Relaxed structures from a DFT study of a vacancy of O next to a vacancy of O in HfO2 (P21/c)

They can include metastable forms and reference structures, such as a clean host or a free molecule. Learned potentials proposed many of the starting structures, and made any amorphous part.

A periodic cell (Hf48O94, charge +3, net moment 1 μB), relaxed in r2SCAN:
142
Lattice="-4.2421 10.3633 -5.2226 4.2421 10.3633 5.2226 11.0983 -5.1817 -5.2226" pbc="T T T"
Hf 7.657 7.747 -9.016
O 6.525 6.475 -7.826
O 6.61 3.896 -7.72
O 6.712 9.108 -7.747
O 8.467 1.771 -7.003
O 3.423 6.876 -7.033
Hf 5.037 2.767 -6.757
Hf -0.01 8.015 -6.738
Hf 5.094 7.997 -6.721
Hf 7.287 0.224 -6.317
Hf 2.197 5.393 -6.317
Hf 2.209 10.591 -6.318
Hf 7.319 10.585 -6.304
Hf 7.191 5.241 -6.211
O 9.039 4.43 -6.107
O 9.018 -0.839 -6.05
O 3.917 4.296 -6.011
O 9.004 9.358 -6.028
O 3.927 9.496 -6.041
O -1.213 9.56 -5.954
O 11 -3.836 -5.294
O 5.721 1.35 -5.323
O 10.85 1.364 -5.338
O 0.635 6.528 -5.338
O 5.697 6.495 -5.305
O 10.865 6.565 -5.341
O 0.613 11.686 -5.31
O 5.745 11.702 -5.342
O 10.853 11.705 -5.332
O 6.224 3.852 -5.091
O 1.123 9.034 -5.103
O 6.233 9.026 -5.124
O 8.134 6.223 -4.618
O 8.024 0.88 -4.405
O 2.915 6.029 -4.397
O 2.935 11.223 -4.412
O 8.068 11.231 -4.444
Hf 9.722 -0.159 -4.149
Hf 4.61 4.968 -4.095
Hf 9.777 5.007 -4.149
Hf -0.363 10.12 -4.107
Hf 4.663 10.147 -4.129
Hf 9.767 10.138 -4.126
Hf 9.788 15.301 -4.135
Hf 6.857 2.376 -3.663
Hf 11.974 2.384 -3.699
Hf 1.776 7.551 -3.695
Hf 6.873 7.57 -3.698
Hf 12.003 7.562 -3.68
Hf 1.793 12.738 -3.711
Hf 6.858 12.731 -3.717
Hf 11.987 12.743 -3.69
O 8.657 -1.747 -3.42
O 3.459 3.448 -3.38
O 8.565 3.531 -3.441
O 3.494 8.63 -3.426
O -1.658 8.718 -3.413
O 8.575 8.679 -3.381
O 3.484 13.829 -3.422
O 8.583 13.821 -3.438
O -1.648 13.652 -3.336
O 5.294 1.257 -2.698
O 10.406 1.261 -2.722
O 5.306 6.44 -2.707
O 10.43 6.437 -2.726
O 0.178 6.471 -2.722
O 0.151 11.63 -2.707
O 5.285 11.621 -2.727
O 10.412 11.603 -2.724
O 5.317 16.823 -2.716
O 5.816 -1.254 -2.491
O 0.681 3.948 -2.502
O 5.775 3.922 -2.484
O 10.918 3.927 -2.502
O 0.699 9.114 -2.507
O 5.8 9.106 -2.503
O 10.908 9.098 -2.501
O 0.697 14.327 -2.491
O 5.799 14.291 -2.504
O 7.654 6.842 -1.86
O 7.627 1.731 -1.808
O 12.736 1.707 -1.805
O 2.508 6.906 -1.792
O 12.75 6.904 -1.8
O 2.467 12.122 -1.791
O 7.602 12.054 -1.831
O 2.508 17.319 -1.79
O 2.461 1.724 -1.723
Hf -0.901 2.83 -1.555
Hf 4.201 2.796 -1.496
Hf 9.346 2.829 -1.527
Hf -0.903 8.011 -1.533
Hf 4.234 7.983 -1.525
Hf 9.334 7.99 -1.517
Hf 4.226 13.176 -1.52
Hf -0.688 13.25 -1.479
Hf 1.293 0.158 -1.165
Hf 1.321 5.43 -1.1
Hf 6.443 5.388 -1.084
Hf 11.567 5.397 -1.083
Hf 1.342 10.58 -1.08
Hf 6.427 10.568 -1.078
Hf 1.372 15.822 -1.069
O 3.007 4.289 -0.757
O 8.156 4.303 -0.791
O 13.312 4.325 -0.791
O 3.048 9.503 -0.824
O 8.14 9.466 -0.776
O 3.063 14.706 -0.811
O 4.844 6.483 -0.096
O 10.022 6.516 -0.102
O 4.856 11.691 -0.114
O 5.342 3.839 0.129
O 0.197 3.896 0.068
O 10.485 3.857 0.106
O 5.353 9.009 0.105
O 10.48 9.04 0.118
O 0.207 9.057 0.106
O 0.293 14.25 0.115
O 5.365 14.204 0.111
O 0.275 19.409 0.116
O 2.033 6 0.845
O 7.199 6.077 0.797
O 12.371 6.081 0.812
O 2.051 11.217 0.816
O 7.171 11.241 0.82
O 2.087 16.447 0.822
Hf 3.78 4.98 1.082
Hf 8.912 4.974 1.091
Hf 3.774 10.144 1.071
Hf 8.897 10.151 1.094
Hf 3.808 15.346 1.084
Hf 6.014 7.557 1.515
Hf 11.136 7.562 1.523
Hf 5.99 12.739 1.53
O 2.605 8.624 1.792
O 7.708 8.681 1.847
O 2.622 13.83 1.799
O 4.443 6.445 2.499
O 4.412 11.617 2.493
O 4.911 9.105 2.704
Hf 3.343 7.967 3.69

A periodic cell (Hf48O94, charge +2), relaxed in r2SCAN:
142
Lattice="-4.2421 10.3633 -5.2226 4.2421 10.3633 5.2226 11.0983 -5.1817 -5.2226" pbc="T T T"
Hf 7.796 7.582 -8.902
O 6.251 6.364 -7.919
O 6.667 9.099 -7.718
O 8.432 1.771 -7.008
O 3.368 6.914 -7.006
O 8.508 6.94 -6.999
Hf -0.017 7.977 -6.738
Hf 5.088 7.987 -6.745
Hf 5.099 2.73 -6.639
Hf 7.329 0.201 -6.3
Hf 2.199 5.385 -6.318
Hf 2.176 10.576 -6.311
Hf 7.315 10.583 -6.318
Hf 7.342 5.459 -6.245
O 3.929 4.295 -6.091
O 3.912 9.487 -6.054
O 9.05 -0.855 -6.047
O 9.012 4.326 -6.029
O -1.186 9.492 -6.027
O 9.025 9.507 -6.006
O 10.858 -3.846 -5.329
O 5.763 1.315 -5.301
O 10.845 1.33 -5.331
O 0.621 6.508 -5.33
O 5.737 6.532 -5.322
O 10.855 6.52 -5.322
O 0.618 11.703 -5.333
O 5.693 11.668 -5.339
O 10.854 11.702 -5.332
O 6.257 3.836 -5.175
O 1.112 9.024 -5.107
O 6.229 9.039 -5.104
O 8.055 0.836 -4.39
O 2.935 6.026 -4.421
O 8.055 6.074 -4.402
O 2.921 11.213 -4.415
O -2.164 11.253 -4.421
O 8.075 11.361 -4.444
Hf 9.835 15.463 -4.216
Hf 9.786 -0.226 -4.134
Hf 4.659 4.975 -4.15
Hf 9.788 4.97 -4.126
Hf -0.455 10.148 -4.123
Hf 4.611 10.097 -4.149
Hf 9.76 10.163 -4.128
Hf 6.89 2.365 -3.687
Hf 11.993 2.369 -3.702
Hf 1.744 7.539 -3.702
Hf 6.862 7.583 -3.676
Hf 11.986 7.553 -3.688
Hf 1.756 12.735 -3.705
Hf 6.681 12.657 -3.744
Hf 11.982 12.714 -3.717
O 8.635 -1.797 -3.459
O 3.498 3.459 -3.441
O 8.602 3.455 -3.431
O 3.472 8.607 -3.427
O -1.684 8.672 -3.398
O 8.577 8.68 -3.405
O -1.618 13.848 -3.401
O 3.499 13.803 -3.429
O 5.306 1.242 -2.719
O 10.42 1.254 -2.719
O 0.163 6.442 -2.72
O 5.3 6.431 -2.723
O 10.415 6.444 -2.713
O 0.187 11.625 -2.716
O 5.273 11.589 -2.739
O 10.394 11.641 -2.7
O 5.298 16.784 -2.716
O 5.804 -1.278 -2.499
O 0.689 3.93 -2.511
O 5.81 3.926 -2.528
O 10.907 3.931 -2.491
O 0.666 9.102 -2.499
O 5.781 9.106 -2.491
O 10.912 9.113 -2.493
O 0.698 14.295 -2.499
O 5.817 14.26 -2.517
O 7.639 12.159 -1.926
O 2.522 1.717 -1.826
O 7.605 1.728 -1.797
O 12.747 1.693 -1.837
O 2.494 6.898 -1.812
O 7.614 6.925 -1.791
O 12.748 6.857 -1.76
O 2.5 12.085 -1.802
O 2.499 17.271 -1.796
Hf -0.88 2.817 -1.54
Hf 4.232 2.814 -1.533
Hf 9.319 2.807 -1.54
Hf -0.901 7.993 -1.517
Hf 4.211 7.983 -1.516
Hf 9.342 7.993 -1.52
Hf -0.865 13.189 -1.503
Hf 4.197 13.181 -1.509
Hf 1.367 0.216 -1.098
Hf 1.328 5.399 -1.088
Hf 6.439 5.402 -1.096
Hf 11.534 5.371 -1.072
Hf 1.324 10.58 -1.085
Hf 6.448 10.577 -1.086
Hf 1.323 15.765 -1.094
O 3.049 4.309 -0.811
O 8.173 4.335 -0.825
O 3.039 9.485 -0.798
O 8.175 9.527 -0.821
O 3.041 14.682 -0.804
O 13.199 4.183 -0.654
O 4.87 6.53 -0.111
O 10.006 6.504 -0.106
O 4.88 11.703 -0.127
O 0.258 3.836 0.109
O 10.459 3.808 0.117
O 5.371 3.853 0.101
O 0.232 9.031 0.113
O 10.471 9.016 0.12
O 5.376 9.054 0.114
O 0.24 14.218 0.128
O 5.356 14.215 0.104
O 0.263 19.421 0.156
O 7.174 6.048 0.814
O 2.081 6.067 0.791
O 2.071 11.243 0.808
O 7.214 11.27 0.759
O 2.055 16.408 0.822
O 12.248 5.914 0.911
Hf 3.8 4.977 1.078
Hf 8.882 4.971 1.086
Hf 8.903 10.132 1.1
Hf 3.785 10.155 1.092
Hf 3.79 15.328 1.093
Hf 11.112 7.549 1.541
Hf 6 7.563 1.527
Hf 6.012 12.746 1.512
O 7.72 8.646 1.806
O 2.588 8.683 1.847
O 2.607 13.816 1.813
O 4.428 6.444 2.5
O 4.444 11.624 2.498
O 4.916 9.105 2.742
Hf 3.347 7.976 3.707

A periodic cell (Hf48O94, charge +1, net moment 1 μB), relaxed in r2SCAN:
142
Lattice="-4.2421 10.3633 -5.2226 4.2421 10.3633 5.2226 11.0983 -5.1817 -5.2226" pbc="T T T"
Hf 7.771 7.564 -8.909
O 6.22 6.371 -7.927
O 6.665 9.098 -7.717
O 8.454 1.755 -7.008
O 3.36 6.926 -7.004
O 8.494 6.925 -7.008
Hf 5.107 2.788 -6.706
Hf -0.02 7.986 -6.741
Hf 5.087 7.99 -6.742
Hf 7.318 0.212 -6.303
Hf 2.195 5.395 -6.317
Hf 7.315 5.423 -6.281
Hf 2.186 10.58 -6.31
Hf 7.313 10.581 -6.313
O 3.932 4.32 -6.085
O 9.043 -0.858 -6.041
O 9.019 4.324 -6.034
O -1.195 9.494 -6.026
O 3.923 9.501 -6.048
O 9.029 9.502 -6.017
O 10.845 -3.856 -5.319
O 5.755 1.325 -5.32
O 10.847 1.33 -5.332
O 0.621 6.514 -5.33
O 5.734 6.528 -5.329
O 10.852 6.517 -5.327
O 0.621 11.702 -5.334
O 5.724 11.686 -5.333
O 10.855 11.698 -5.336
O 6.248 3.841 -5.157
O 1.115 9.028 -5.109
O 6.232 9.037 -5.104
O 8.051 0.841 -4.392
O 2.935 6.031 -4.415
O 8.042 6.051 -4.402
O -2.166 11.245 -4.416
O 2.93 11.222 -4.413
O 8.078 11.31 -4.431
Hf 9.788 15.382 -4.154
Hf 9.78 -0.225 -4.135
Hf 4.66 4.971 -4.148
Hf 9.774 4.967 -4.132
Hf -0.455 10.145 -4.127
Hf 4.638 10.127 -4.14
Hf 9.772 10.154 -4.13
Hf 6.882 2.367 -3.698
Hf 11.99 2.37 -3.701
Hf 1.754 7.546 -3.701
Hf 6.869 7.57 -3.687
Hf 11.986 7.552 -3.689
Hf 1.757 12.736 -3.701
Hf 6.787 12.7 -3.716
Hf 11.976 12.727 -3.705
O 8.625 -1.78 -3.449
O 8.602 3.448 -3.43
O 3.493 3.456 -3.439
O 3.481 8.623 -3.428
O -1.666 8.661 -3.404
O 8.588 8.66 -3.415
O -1.625 13.833 -3.413
O 3.489 13.813 -3.424
O 5.304 1.25 -2.721
O 10.418 1.251 -2.72
O 0.174 6.441 -2.721
O 5.3 6.434 -2.726
O 10.412 6.44 -2.717
O 0.188 11.622 -2.719
O 5.3 11.612 -2.733
O 10.408 11.633 -2.711
O 5.296 16.794 -2.718
O 5.802 -1.266 -2.5
O 0.684 3.927 -2.503
O 5.804 3.926 -2.52
O 10.906 3.927 -2.492
O 0.673 9.104 -2.5
O 5.788 9.111 -2.492
O 10.911 9.111 -2.494
O 0.689 14.291 -2.499
O 5.804 14.278 -2.507
O 7.628 12.133 -1.866
O 2.51 1.721 -1.812
O 7.607 1.73 -1.798
O 12.739 1.704 -1.823
O 2.497 6.905 -1.807
O 7.611 6.92 -1.793
O 12.735 6.877 -1.767
O 2.502 12.086 -1.801
O 2.499 17.271 -1.796
Hf -0.886 2.808 -1.525
Hf 4.228 2.811 -1.531
Hf 9.327 2.804 -1.53
Hf -0.899 7.993 -1.519
Hf 4.218 7.989 -1.519
Hf 9.339 7.992 -1.521
Hf -0.881 13.179 -1.512
Hf 4.21 13.178 -1.515
Hf 1.341 0.22 -1.084
Hf 1.326 5.399 -1.089
Hf 6.439 5.401 -1.093
Hf 11.536 5.379 -1.075
Hf 1.324 10.58 -1.085
Hf 6.45 10.589 -1.089
Hf 1.325 15.762 -1.09
O 3.05 4.315 -0.815
O 8.17 4.328 -0.82
O 3.042 9.491 -0.802
O 8.17 9.517 -0.819
O 3.045 14.681 -0.805
O 13.223 4.232 -0.713
O 4.869 6.524 -0.113
O 9.992 6.511 -0.109
O 4.873 11.703 -0.118
O 0.254 3.837 0.112
O 10.468 3.827 0.12
O 5.366 3.85 0.105
O 0.236 9.029 0.113
O 5.367 9.043 0.118
O 10.471 9.02 0.117
O 0.244 14.21 0.121
O 5.359 14.214 0.109
O 0.248 19.411 0.164
O 7.175 6.048 0.813
O 2.073 6.058 0.799
O 2.067 11.234 0.813
O 7.196 11.251 0.785
O 2.053 16.403 0.824
O 12.247 5.947 0.891
Hf 3.793 4.971 1.082
Hf 8.89 4.968 1.089
Hf 3.786 10.149 1.094
Hf 8.903 10.144 1.091
Hf 3.786 15.327 1.094
Hf 6.002 7.56 1.527
Hf 11.11 7.553 1.535
Hf 6.006 12.743 1.519
O 7.723 8.644 1.804
O 2.598 8.663 1.829
O 2.61 13.811 1.811
O 4.429 6.44 2.499
O 4.436 11.62 2.504
O 4.915 9.105 2.747
Hf 3.345 7.979 3.71

A periodic cell (Hf48O94), relaxed in r2SCAN:
142
Lattice="-4.2421 10.3633 -5.2226 4.2421 10.3633 5.2226 11.0983 -5.1817 -5.2226" pbc="T T T"
Hf 7.752 7.553 -8.918
O 6.2 6.379 -7.933
O 6.666 9.095 -7.715
O 8.484 1.72 -7.03
O 3.366 6.917 -7.016
O 8.487 6.912 -7.017
Hf 5.097 2.83 -6.743
Hf -0.02 7.993 -6.743
Hf 5.087 7.993 -6.741
Hf 7.319 0.225 -6.328
Hf 2.192 5.402 -6.311
Hf 7.295 5.4 -6.308
Hf 2.197 10.584 -6.317
Hf 7.316 10.577 -6.307
O 9.05 -0.858 -6.039
O 3.923 4.339 -6.039
O 9.015 4.312 -6.031
O -1.204 9.49 -6.022
O 3.923 9.502 -6.037
O 9.047 9.508 -6.042
O 5.748 1.322 -5.394
O 10.852 -3.838 -5.329
O 10.852 1.338 -5.332
O 0.622 6.518 -5.332
O 5.732 6.524 -5.331
O 10.85 6.513 -5.338
O 0.628 11.699 -5.347
O 5.743 11.696 -5.331
O 10.844 11.702 -5.298
O 6.238 3.844 -5.145
O 1.117 9.029 -5.11
O 6.232 9.032 -5.105
O 8.054 0.866 -4.404
O 2.931 6.043 -4.403
O 8.035 6.037 -4.401
O -2.166 11.243 -4.416
O 2.935 11.225 -4.413
O 8.067 11.233 -4.412
Hf 9.774 -0.219 -4.135
Hf 4.656 4.971 -4.138
Hf 9.765 4.969 -4.136
Hf -0.457 10.144 -4.132
Hf 4.658 10.148 -4.131
Hf 9.787 10.145 -4.135
Hf 9.762 15.32 -4.115
Hf 6.884 2.372 -3.714
Hf 11.986 2.374 -3.699
Hf 1.76 7.557 -3.696
Hf 6.872 7.559 -3.694
Hf 11.994 7.553 -3.702
Hf 1.762 12.737 -3.703
Hf 6.882 12.73 -3.698
Hf 11.985 12.715 -3.7
O 8.608 -1.741 -3.428
O 3.485 3.457 -3.429
O 8.598 3.454 -3.423
O 3.485 8.636 -3.422
O 8.595 8.633 -3.426
O -1.652 8.668 -3.395
O -1.625 13.816 -3.426
O 3.487 13.814 -3.426
O 8.598 13.826 -3.413
O 5.309 1.26 -2.748
O 10.419 1.251 -2.72
O 0.184 6.439 -2.723
O 5.296 6.439 -2.719
O 10.415 6.45 -2.728
O 0.192 11.618 -2.728
O 5.299 11.622 -2.722
O 5.299 16.802 -2.723
O 5.794 -1.252 -2.5
O 0.685 3.925 -2.497
O 5.8 3.929 -2.513
O 10.904 3.931 -2.5
O 0.684 9.105 -2.498
O 5.792 9.109 -2.493
O 10.882 9.166 -2.51
O 0.687 14.288 -2.501
O 5.8 14.288 -2.497
O 2.505 1.719 -1.804
O 7.611 1.731 -1.802
O 12.725 1.728 -1.797
O 2.497 6.913 -1.794
O 7.609 6.91 -1.794
O 12.716 6.923 -1.792
O 2.499 12.091 -1.798
O 7.636 12.059 -1.825
O 2.499 17.271 -1.792
Hf -0.888 2.809 -1.518
Hf 4.225 2.811 -1.532
Hf 9.338 2.808 -1.521
Hf -0.899 7.997 -1.523
Hf 4.221 7.99 -1.517
Hf 9.33 7.992 -1.525
Hf -0.889 13.168 -1.526
Hf 4.224 13.17 -1.524
Hf 1.322 0.223 -1.075
Hf 1.324 5.4 -1.085
Hf 6.437 5.398 -1.087
Hf 11.55 5.401 -1.085
Hf 1.325 10.579 -1.089
Hf 6.44 10.583 -1.088
Hf 1.327 15.756 -1.082
O 3.052 4.319 -0.815
O 8.161 4.318 -0.813
O 13.27 4.316 -0.816
O 3.048 9.501 -0.807
O 8.149 9.484 -0.804
O 3.053 14.684 -0.817
O 4.865 6.517 -0.105
O 9.97 6.513 -0.116
O 4.867 11.698 -0.11
O 5.361 3.846 0.108
O 10.472 3.844 0.111
O 0.255 3.85 0.118
O 0.24 9.031 0.111
O 5.356 9.028 0.127
O 10.471 9.02 0.108
O 0.252 14.203 0.111
O 5.362 14.209 0.112
O 0.236 19.405 0.174
O 2.065 6.045 0.816
O 7.174 6.044 0.817
O 12.274 6.04 0.819
O 2.06 11.225 0.817
O 7.187 11.237 0.802
O 2.061 16.388 0.819
Hf 3.788 4.966 1.09
Hf 8.902 4.964 1.088
Hf 3.787 10.143 1.097
Hf 8.903 10.141 1.077
Hf 3.792 15.325 1.091
Hf 6.001 7.553 1.534
Hf 11.113 7.555 1.52
Hf 6.004 12.734 1.523
O 2.615 8.633 1.804
O 7.721 8.644 1.807
O 2.618 13.81 1.796
O 4.426 6.435 2.515
O 4.432 11.616 2.502
O 4.917 9.104 2.751
Hf 3.342 7.991 3.716

A periodic cell (Hf48O94, charge -1, net moment 1 μB), relaxed in r2SCAN:
142
Lattice="-4.2421 10.3633 -5.2226 4.2421 10.3633 5.2226 11.0983 -5.1817 -5.2226" pbc="T T T"
Hf 7.733 7.494 -8.901
O 6.655 9.08 -7.718
O 8.486 1.738 -7.018
O 3.353 6.912 -7.011
O 8.441 6.932 -6.997
Hf 5.108 2.869 -6.766
Hf -0.018 7.99 -6.751
Hf 5.086 7.978 -6.741
Hf 7.254 5.361 -6.416
Hf 7.306 0.234 -6.31
Hf 2.185 5.4 -6.302
Hf 2.202 10.585 -6.315
Hf 7.304 10.569 -6.314
O 9.031 4.316 -6.059
O 9.029 -0.859 -6.037
O 3.855 4.28 -5.992
O -1.196 9.492 -6.04
O 3.927 9.512 -6.038
O 9.036 9.51 -6.03
O 5.733 6.509 -5.382
O 10.843 -3.84 -5.291
O 5.745 1.335 -5.333
O 10.851 1.339 -5.331
O 0.616 6.518 -5.328
O 10.851 6.516 -5.337
O 0.637 11.7 -5.341
O 5.742 11.7 -5.337
O 10.852 11.701 -5.338
O 6.239 3.841 -5.153
O 1.126 9.027 -5.116
O 6.23 9.026 -5.106
O -2.113 11.265 -4.452
O 8.053 0.859 -4.407
O 8.037 6.041 -4.404
O 2.938 6.053 -4.404
O 2.937 11.228 -4.408
O 8.046 11.217 -4.414
Hf 4.661 4.963 -4.156
Hf 9.742 4.975 -4.154
Hf 9.776 -0.234 -4.134
Hf -0.443 10.145 -4.142
Hf 4.664 10.15 -4.131
Hf 9.778 10.158 -4.13
Hf 9.829 15.366 -4.028
Hf 6.874 2.371 -3.714
Hf 11.982 2.378 -3.696
Hf 6.89 7.542 -3.721
Hf 1.76 7.555 -3.693
Hf 11.983 7.553 -3.695
Hf 1.759 12.739 -3.697
Hf 6.901 12.739 -3.696
Hf 11.997 12.749 -3.703
O 8.596 -1.738 -3.426
O 8.601 3.445 -3.434
O 3.479 3.466 -3.41
O -1.611 8.633 -3.433
O 3.484 8.64 -3.424
O 8.605 8.638 -3.426
O -1.625 13.821 -3.403
O 3.482 13.819 -3.424
O 8.642 13.795 -3.447
O 10.416 1.242 -2.724
O 5.302 1.26 -2.728
O 0.19 6.431 -2.72
O 5.305 6.442 -2.742
O 10.418 6.44 -2.725
O 0.19 11.615 -2.722
O 5.292 11.626 -2.726
O 10.427 11.647 -2.726
O 5.29 16.802 -2.725
O 5.794 -1.249 -2.501
O 0.682 3.922 -2.493
O 5.798 3.929 -2.516
O 10.906 3.924 -2.496
O 0.695 9.107 -2.496
O 5.794 9.115 -2.495
O 10.908 9.122 -2.498
O 0.692 14.283 -2.495
O 5.795 14.293 -2.5
O 2.505 1.717 -1.811
O 7.613 1.732 -1.805
O 12.719 1.726 -1.795
O 2.502 6.908 -1.795
O 7.611 6.915 -1.797
O 12.724 6.919 -1.788
O 2.502 12.089 -1.797
O 7.609 12.088 -1.818
O 2.5 17.269 -1.798
Hf -0.89 2.811 -1.508
Hf 4.222 2.81 -1.527
Hf 9.341 2.81 -1.526
Hf -0.888 8 -1.519
Hf 4.228 7.994 -1.525
Hf 9.342 7.986 -1.526
Hf -0.917 13.169 -1.526
Hf 4.225 13.17 -1.524
Hf 1.323 0.219 -1.065
Hf 1.321 5.395 -1.079
Hf 6.438 5.403 -1.096
Hf 11.583 5.388 -1.068
Hf 1.324 10.582 -1.084
Hf 6.447 10.592 -1.095
Hf 1.32 15.758 -1.091
O 3.044 4.311 -0.805
O 8.161 4.318 -0.818
O 13.287 4.323 -0.817
O 3.051 9.501 -0.807
O 8.165 9.5 -0.816
O 3.048 14.681 -0.813
O 4.868 6.517 -0.122
O 9.98 6.514 -0.11
O 4.866 11.698 -0.107
O 0.239 3.847 0.112
O 5.36 3.847 0.108
O 10.473 3.848 0.116
O 0.247 9.031 0.112
O 5.358 9.029 0.123
O 10.474 9.024 0.11
O 0.242 14.209 0.115
O 5.347 14.208 0.12
O 0.251 19.399 0.16
O 2.061 6.045 0.817
O 7.175 6.044 0.808
O 12.293 6.048 0.837
O 2.065 11.227 0.819
O 7.182 11.234 0.806
O 2.057 16.397 0.817
Hf 3.779 4.954 1.096
Hf 8.902 4.964 1.085
Hf 3.788 10.142 1.098
Hf 8.905 10.15 1.08
Hf 3.782 15.324 1.094
Hf 11.114 7.546 1.52
Hf 5.999 7.552 1.526
Hf 6.004 12.736 1.528
O 2.616 8.63 1.799
O 7.724 8.637 1.796
O 2.613 13.813 1.806
O 4.432 6.431 2.496
O 4.428 11.617 2.517
O 4.921 9.104 2.744
Hf 3.336 8.003 3.722
